Relaxed surfaces of Rb2S12Sc12Ge3 (C2/m)

Miller indices refer to the conventional cell with roughly a = 6.5 Å, b = 11.3 Å, c = 17.2 Å, beta = 97.3°. A slab's termination, or an adsorbate's site, needn't be the most stable one. Unless it was free, the lattice is the bulk crystal's, which may come from another functional.

A (001) slab (3 Ge, 2 Rb, 12 S and 12 Sc atoms), relaxed in r2SCAN:
29
Lattice="6.525 0 0 3.2625 5.6607 0 0 0 32.9596" pbc="T T F"
Rb 3.259 1.89 8.239
S 7.602 1.9 10.451
S 4.358 3.771 10.452
S 7.595 5.65 10.45
Sc 2.128 0 11.758
Sc 5.453 1.852 11.773
Sc 8.714 3.81 11.772
Ge 6.518 0 13.411
S 3.26 1.888 13.406
S 6.523 3.773 13.406
Sc 4.344 0 14.938
Sc 7.607 1.879 14.95
Sc 4.344 3.782 14.951
Ge 2.171 0 16.48
S 5.433 1.893 16.48
S 2.171 3.768 16.48
Sc 6.523 0 18.022
Sc 3.26 1.879 18.009
Sc 6.522 3.782 18.009
Ge 4.349 0 19.549
S 7.607 1.888 19.554
S 4.344 3.773 19.554
Sc 2.214 0 21.201
Sc 5.416 1.851 21.188
Sc 8.677 3.809 21.187
S 0.009 0.011 22.51
S 3.246 1.889 22.508
S 6.528 3.76 22.509
Rb 4.345 3.771 24.721

A (001) slab with Ge3S12Sc12 beyond the crystal's formula (12 Ge, 6 Rb, 48 S and 48 Sc atoms), relaxed in r2SCAN:
114
Lattice="6.5336 0 0 0.0172 11.3066 0 0 0 50.0192" pbc="T T F"
Rb 0.013 3.781 8.131
S 2.181 0.029 10.442
S 2.166 7.551 10.441
S 5.435 9.418 10.439
S 5.437 1.92 10.455
S 2.18 3.773 10.459
S 5.461 5.657 10.457
Sc 1.07 9.469 11.644
Sc 1.08 1.846 11.726
Sc 4.338 3.815 11.731
Sc 1.136 5.692 11.728
Sc 4.323 7.537 11.678
Sc 4.394 11.299 11.675
Ge 6.519 0.007 13.396
S 3.264 1.893 13.411
S 6.536 3.778 13.417
Ge 3.272 5.674 13.407
S 6.538 7.545 13.408
S 3.275 9.431 13.402
Sc 2.153 0 14.919
Sc 5.442 1.889 14.911
Sc 2.191 3.793 14.93
Sc 5.434 5.66 14.93
Sc 2.181 7.554 14.91
Sc 5.465 9.44 14.92
S 4.343 0.004 16.473
S 1.093 1.896 16.475
Ge 4.359 3.775 16.477
S 1.089 5.66 16.477
S 4.366 7.55 16.476
Ge 1.097 9.431 16.474
Sc 6.532 0.003 18.024
Sc 3.274 1.896 18.008
Sc 6.526 3.771 18.008
Sc 3.275 5.656 18.026
Sc 0.016 7.551 18.008
Sc 3.268 9.424 18.006
Ge 5.445 1.887 19.548
Ge 2.187 7.541 19.547
S 2.173 0.01 19.552
S 2.178 3.778 19.553
S 5.449 5.664 19.553
S 5.452 9.431 19.552
Sc 4.374 0.041 21.183
Sc 1.048 1.889 21.184
Sc 4.38 3.737 21.198
Sc 1.116 5.695 21.184
Sc 4.323 7.543 21.184
Sc 1.121 9.391 21.196
S 3.252 1.89 22.508
S 0.009 3.787 22.507
S 3.281 5.644 22.51
S 6.528 7.544 22.508
S 3.285 9.44 22.507
S 0.022 11.298 22.51
Rb 2.174 0.006 25.009
Rb 2.179 3.777 25.01
Rb 5.45 5.659 25.01
Rb 5.455 9.43 25.009
S 1.101 1.893 27.511
S 4.348 3.792 27.509
S 1.086 5.649 27.512
S 4.377 7.546 27.511
S 1.09 9.445 27.51
S 4.361 11.303 27.512
Sc 6.507 0.046 28.821
Sc 3.305 1.894 28.835
Sc 6.513 3.742 28.836
Sc 3.249 5.699 28.823
Sc 0.047 7.546 28.836
Sc 3.254 9.394 28.835
S 2.176 0.005 30.467
Ge 5.441 1.896 30.472
S 2.181 3.773 30.467
S 5.452 5.658 30.467
Ge 2.183 7.548 30.472
S 5.455 9.426 30.466
Sc 4.36 0.012 32.011
Sc 1.079 1.887 32.011
Sc 4.355 3.78 31.995
Sc 1.102 5.665 32.013
Sc 4.355 7.539 32.012
Sc 1.096 9.433 31.993
Ge 6.528 0.008 33.542
S 3.26 1.887 33.544
S 0.01 3.779 33.547
Ge 3.274 5.659 33.545
S 6.538 7.539 33.544
S 3.281 9.43 33.542
Sc 5.445 1.894 35.108
Sc 2.201 3.783 35.1
Sc 5.439 5.649 35.099
Sc 2.189 7.536 35.109
Sc 5.471 9.43 35.089
Sc 2.18 11.297 35.089
S 4.351 0.005 36.602
S 1.089 1.89 36.608
Ge 4.367 3.775 36.623
S 1.095 5.659 36.617
S 4.366 7.545 36.611
Ge 1.098 9.415 36.612
Sc 3.273 1.937 38.293
Sc 6.51 3.791 38.344
Sc 0.048 7.553 38.341
Sc 3.234 9.398 38.291
Sc 0.032 11.274 38.288
Sc 3.301 5.62 38.375
S 2.174 0.01 39.56
S 5.45 1.863 39.564
S 2.172 3.754 39.577
S 5.469 5.671 39.58
S 2.205 7.539 39.578
S 5.443 9.432 39.562
Rb 4.341 0.002 41.888
